Relaxed structures from a DFT study of SiH3(NMe2) adsorbed on bare Cu(111)

They can include metastable forms and reference structures, such as a clean host or a free molecule. Learned potentials proposed many of the starting structures, and made any amorphous part.

A slab (C2Cu64H9NSi), relaxed in r2SCAN+rVV10 with the first 32 atoms held:
77
Lattice="10.07 0 0 -5.035 8.7209 0 0 0 27" pbc="T T F"
Cu 0 1.454 5
Cu 2.518 1.454 5
Cu 5.035 1.454 5
Cu 7.553 1.454 5
Cu -1.259 3.634 5
Cu 1.259 3.634 5
Cu 3.776 3.634 5
Cu 6.294 3.634 5
Cu -2.518 5.814 5
Cu 0 5.814 5
Cu 2.518 5.814 5
Cu 5.035 5.814 5
Cu -3.776 7.994 5
Cu -1.259 7.994 5
Cu 1.259 7.994 5
Cu 3.776 7.994 5
Cu 1.259 0.727 7.056
Cu 3.776 0.727 7.056
Cu 6.294 0.727 7.056
Cu 8.811 0.727 7.056
Cu 0 2.907 7.056
Cu 2.518 2.907 7.056
Cu 5.035 2.907 7.056
Cu 7.553 2.907 7.056
Cu -1.259 5.087 7.056
Cu 1.259 5.087 7.056
Cu 3.776 5.087 7.056
Cu 6.294 5.087 7.056
Cu -2.518 7.267 7.056
Cu 0 7.267 7.056
Cu 2.518 7.267 7.056
Cu 5.035 7.267 7.056
Cu 2.478 0.017 9.079
Cu 4.996 0.021 9.086
Cu 7.523 0.014 9.093
Cu 10.036 0.019 9.087
Cu 1.222 2.209 9.1
Cu 3.736 2.202 9.092
Cu 6.258 2.2 9.096
Cu 8.784 2.199 9.093
Cu -0.026 4.394 9.143
Cu 2.47 4.388 9.127
Cu 4.996 4.384 9.092
Cu 7.515 4.383 9.087
Cu -1.275 6.55 9.124
Cu 1.217 6.546 9.143
Cu 3.733 6.559 9.101
Cu 6.259 6.566 9.08
Cu 2.486 1.45 11.112
Cu -0.058 1.465 11.116
Cu 4.988 1.488 11.131
Cu 7.5 1.483 11.128
Cu -1.351 3.639 11.091
Cu 3.757 3.645 11.124
Cu 6.241 3.657 11.131
Cu -2.59 5.842 11.109
Cu 5.022 5.843 11.112
Cu -3.824 8.021 11.121
Cu -1.319 8.043 11.109
Cu 3.737 8.038 11.116
Cu 1.208 8.071 11.091
Cu 1.219 3.61 11.182
Cu 2.517 5.86 11.182
Cu -0.105 5.874 11.273
H 0.935 3.39 12.767
H 2.567 6.215 12.767
Si 1.655 4.858 13.089
N 0.135 5.736 13.439
H -1.055 3.992 13.632
H 1.051 7.637 13.631
H -1.879 5.512 14.01
H -0.678 7.592 14.01
C -0.933 4.97 14.102
C 0.264 7.044 14.102
H 2.385 4.436 14.318
H -0.708 4.826 15.166
H 0.502 6.921 15.166

A slab (C2Cu64H9NSi), relaxed in r2SCAN+rVV10 with the first 32 atoms held:
77
Lattice="10.07 0 0 -5.035 8.7209 0 0 0 27" pbc="T T F"
Cu 0 1.454 5
Cu 2.518 1.454 5
Cu 5.035 1.454 5
Cu 7.553 1.454 5
Cu -1.259 3.634 5
Cu 1.259 3.634 5
Cu 3.776 3.634 5
Cu 6.294 3.634 5
Cu -2.518 5.814 5
Cu 0 5.814 5
Cu 2.518 5.814 5
Cu 5.035 5.814 5
Cu -3.776 7.994 5
Cu -1.259 7.994 5
Cu 1.259 7.994 5
Cu 3.776 7.994 5
Cu 1.259 0.727 7.056
Cu 3.776 0.727 7.056
Cu 6.294 0.727 7.056
Cu 8.811 0.727 7.056
Cu 0 2.907 7.056
Cu 2.518 2.907 7.056
Cu 5.035 2.907 7.056
Cu 7.553 2.907 7.056
Cu -1.259 5.087 7.056
Cu 1.259 5.087 7.056
Cu 3.776 5.087 7.056
Cu 6.294 5.087 7.056
Cu -2.518 7.267 7.056
Cu 0 7.267 7.056
Cu 2.518 7.267 7.056
Cu 5.035 7.267 7.056
Cu 2.48 0.043 9.118
Cu 4.998 0.018 9.084
Cu 7.516 0.02 9.096
Cu 10.034 0.018 9.086
Cu 1.238 2.201 9.14
Cu 3.724 2.205 9.138
Cu 6.259 2.206 9.086
Cu 8.779 2.207 9.085
Cu -0.026 4.375 9.102
Cu 2.48 4.372 9.13
Cu 4.988 4.379 9.103
Cu 7.517 4.387 9.085
Cu -1.299 6.563 9.079
Cu 1.223 6.557 9.09
Cu 3.741 6.559 9.093
Cu 6.262 6.563 9.08
Cu -0.093 1.457 11.089
Cu 5.027 1.457 11.085
Cu 7.503 1.478 11.128
Cu -1.33 3.66 11.116
Cu 6.262 3.666 11.116
Cu -2.568 5.848 11.119
Cu -0.067 5.875 11.111
Cu 2.464 5.88 11.124
Cu 5.001 5.875 11.11
Cu -3.839 8.008 11.107
Cu -1.298 8.005 11.108
Cu 1.214 8.021 11.127
Cu 3.72 8.022 11.131
Cu 1.167 3.694 11.187
Cu 3.76 3.698 11.185
Cu 2.471 1.42 11.265
H 0.846 3.532 12.773
H 4.075 3.578 12.783
Si 2.464 3.431 13.106
N 2.479 1.679 13.446
H 0.377 1.502 13.64
H 4.586 1.538 13.621
H 1.292 0.032 13.999
H 3.698 0.052 13.99
C 1.288 1.12 14.104
C 3.685 1.141 14.094
H 2.449 4.279 14.332
H 1.276 1.374 15.172
H 3.703 1.396 15.162

A slab (C2Cu64H9NSi), relaxed in r2SCAN+rVV10 with the first 32 atoms held:
77
Lattice="10.07 0 0 -5.035 8.7209 0 0 0 27" pbc="T T F"
Cu 0 1.454 5
Cu 2.518 1.454 5
Cu 5.035 1.454 5
Cu 7.553 1.454 5
Cu -1.259 3.634 5
Cu 1.259 3.634 5
Cu 3.776 3.634 5
Cu 6.294 3.634 5
Cu -2.518 5.814 5
Cu 0 5.814 5
Cu 2.518 5.814 5
Cu 5.035 5.814 5
Cu -3.776 7.994 5
Cu -1.259 7.994 5
Cu 1.259 7.994 5
Cu 3.776 7.994 5
Cu 1.259 0.727 7.056
Cu 3.776 0.727 7.056
Cu 6.294 0.727 7.056
Cu 8.811 0.727 7.056
Cu 0 2.907 7.056
Cu 2.518 2.907 7.056
Cu 5.035 2.907 7.056
Cu 7.553 2.907 7.056
Cu -1.259 5.087 7.056
Cu 1.259 5.087 7.056
Cu 3.776 5.087 7.056
Cu 6.294 5.087 7.056
Cu -2.518 7.267 7.056
Cu 0 7.267 7.056
Cu 2.518 7.267 7.056
Cu 5.035 7.267 7.056
Cu 2.479 0.016 9.081
Cu 4.999 0.02 9.092
Cu 7.52 0.016 9.085
Cu 10.033 0.024 9.084
Cu 1.223 2.212 9.103
Cu 3.74 2.203 9.098
Cu 6.262 2.203 9.098
Cu 8.776 2.212 9.107
Cu 2.471 4.375 9.099
Cu 5.001 4.386 9.085
Cu 7.53 4.374 9.103
Cu -1.276 6.55 9.122
Cu 1.208 6.552 9.118
Cu 3.743 6.565 9.076
Cu 6.256 6.566 9.077
Cu -0.038 4.391 9.168
Cu -0.048 1.452 11.121
Cu 2.486 1.453 11.114
Cu 4.986 1.48 11.136
Cu 7.483 1.453 11.113
Cu 3.749 3.662 11.118
Cu 6.222 3.657 11.12
Cu -2.606 5.865 11.084
Cu 2.506 5.865 11.082
Cu 4.985 5.851 11.118
Cu -3.83 8.027 11.119
Cu -1.315 8.048 11.112
Cu 1.215 8.044 11.11
Cu 3.73 8.026 11.12
Cu -1.353 3.629 11.196
Cu 1.252 3.632 11.183
Cu -0.053 5.909 11.265
H -1.643 3.753 12.796
H 1.584 3.798 12.764
Si -0.032 3.9 13.107
N -0.044 5.653 13.444
H -2.149 5.797 13.632
H 2.06 5.823 13.632
H -1.258 7.284 13.988
H 1.151 7.299 13.984
C -1.245 6.196 14.097
C 1.151 6.211 14.096
H -0.008 3.06 14.338
H -1.256 5.946 15.166
H 1.165 5.964 15.166

A slab (C2Cu64H9NSi), relaxed in rev-vdW-DF2 with the first 32 atoms held:
77
Lattice="10.204 0 0 -5.102 8.8369 0 0 0 27.3591" pbc="T T F"
Cu 0 1.473 5.066
Cu 2.551 1.473 5.066
Cu 5.102 1.473 5.066
Cu 7.653 1.473 5.066
Cu -1.276 3.682 5.066
Cu 1.276 3.682 5.066
Cu 3.826 3.682 5.066
Cu 6.378 3.682 5.066
Cu -2.551 5.891 5.066
Cu 0 5.891 5.066
Cu 2.551 5.891 5.066
Cu 5.102 5.891 5.066
Cu -3.826 8.1 5.066
Cu -1.276 8.1 5.066
Cu 1.276 8.1 5.066
Cu 3.826 8.1 5.066
Cu 1.276 0.737 7.15
Cu 3.826 0.737 7.15
Cu 6.378 0.737 7.15
Cu 8.928 0.737 7.15
Cu 0 2.946 7.15
Cu 2.551 2.946 7.15
Cu 5.102 2.946 7.15
Cu 7.653 2.946 7.15
Cu -1.276 5.155 7.15
Cu 1.276 5.155 7.15
Cu 3.826 5.155 7.15
Cu 6.378 5.155 7.15
Cu -2.551 7.364 7.15
Cu 0 7.364 7.15
Cu 2.552 7.364 7.15
Cu 5.102 7.364 7.15
Cu 2.512 0.016 9.197
Cu 5.064 0.02 9.203
Cu 7.625 0.014 9.209
Cu 10.172 0.018 9.204
Cu 1.239 2.239 9.22
Cu 3.788 2.229 9.209
Cu 6.343 2.229 9.215
Cu 8.902 2.227 9.209
Cu 2.505 4.445 9.246
Cu 5.066 4.442 9.209
Cu 7.617 4.441 9.203
Cu -1.289 6.635 9.243
Cu 3.783 6.644 9.22
Cu 6.344 6.653 9.197
Cu -0.023 4.453 9.264
Cu 1.234 6.63 9.264
Cu -1.366 3.686 11.232
Cu 1.227 8.177 11.232
Cu -0.056 1.484 11.262
Cu 2.521 1.468 11.258
Cu 5.058 1.505 11.28
Cu 7.604 1.501 11.276
Cu 1.238 3.661 11.323
Cu 3.813 3.69 11.267
Cu 6.328 3.704 11.28
Cu -2.622 5.918 11.256
Cu 2.551 5.934 11.323
Cu 5.091 5.919 11.258
Cu -3.872 8.127 11.27
Cu -1.334 8.149 11.256
Cu 3.789 8.143 11.262
Cu -0.106 5.953 11.426
H 0.971 3.458 12.938
H 2.593 6.268 12.938
Si 1.687 4.917 13.269
N 0.16 5.799 13.627
H -1.027 4.042 13.815
H 1.088 7.705 13.815
H -1.859 5.567 14.217
H -0.648 7.663 14.217
C -0.903 5.024 14.295
C 0.3 7.107 14.295
H 2.43 4.488 14.499
H -0.666 4.87 15.365
H 0.551 6.979 15.365

A slab (C2Cu64H9NSi), relaxed in vdW-DF2 with the first 32 atoms held:
77
Lattice="10.6168 0 0 -5.3084 9.1944 0 0 0 28.4661" pbc="T T F"
Cu 0 1.533 5.271
Cu 2.655 1.533 5.271
Cu 5.308 1.533 5.271
Cu 7.963 1.533 5.271
Cu -1.327 3.831 5.271
Cu 1.327 3.831 5.271
Cu 3.981 3.831 5.271
Cu 6.636 3.831 5.271
Cu -2.655 6.13 5.271
Cu 0 6.13 5.271
Cu 2.655 6.13 5.271
Cu 5.308 6.13 5.271
Cu -3.981 8.428 5.271
Cu -1.327 8.428 5.271
Cu 1.327 8.428 5.271
Cu 3.981 8.428 5.271
Cu 1.327 0.766 7.439
Cu 3.981 0.766 7.439
Cu 6.636 0.766 7.439
Cu 9.289 0.766 7.439
Cu 0 3.065 7.439
Cu 2.655 3.065 7.439
Cu 5.308 3.065 7.439
Cu 7.963 3.065 7.439
Cu -1.327 5.363 7.439
Cu 1.327 5.363 7.439
Cu 3.981 5.363 7.439
Cu 6.636 5.363 7.439
Cu -2.655 7.662 7.439
Cu 0 7.662 7.439
Cu 2.655 7.662 7.439
Cu 5.308 7.662 7.439
Cu 2.627 0.013 9.579
Cu 5.285 0.015 9.58
Cu 7.941 0.013 9.581
Cu 10.593 0.014 9.586
Cu 1.302 2.312 9.582
Cu 3.957 2.311 9.584
Cu 6.612 2.312 9.586
Cu 9.268 2.31 9.581
Cu -0.024 4.627 9.611
Cu 2.63 4.611 9.584
Cu 5.285 4.612 9.584
Cu 7.938 4.61 9.58
Cu -1.338 6.902 9.608
Cu 1.29 6.902 9.611
Cu 3.957 6.911 9.582
Cu 6.611 6.913 9.579
Cu -0.025 1.544 11.741
Cu 2.63 1.545 11.74
Cu 5.283 1.55 11.74
Cu 7.938 1.547 11.744
Cu -1.36 3.833 11.719
Cu 1.308 3.833 11.726
Cu 3.961 3.842 11.734
Cu 6.608 3.844 11.74
Cu -2.694 6.144 11.717
Cu 2.643 6.145 11.726
Cu 5.285 6.145 11.74
Cu -4.007 8.443 11.741
Cu 3.959 8.444 11.741
Cu -1.359 8.455 11.717
Cu 1.308 8.455 11.719
Cu -0.024 6.144 11.87
H -2.236 6.004 14.568
H -1.01 8.129 14.568
H 1.282 3.979 14.718
H 2.504 6.095 14.719
N -0.129 6.204 14.728
H -1.369 4.478 14.785
H 0.745 8.141 14.785
C -1.402 5.526 15.09
C -0.178 7.645 15.09
Si 1.337 5.358 15.248
H -1.601 5.576 16.171
H -0.321 7.793 16.171
H 1.429 5.303 16.735
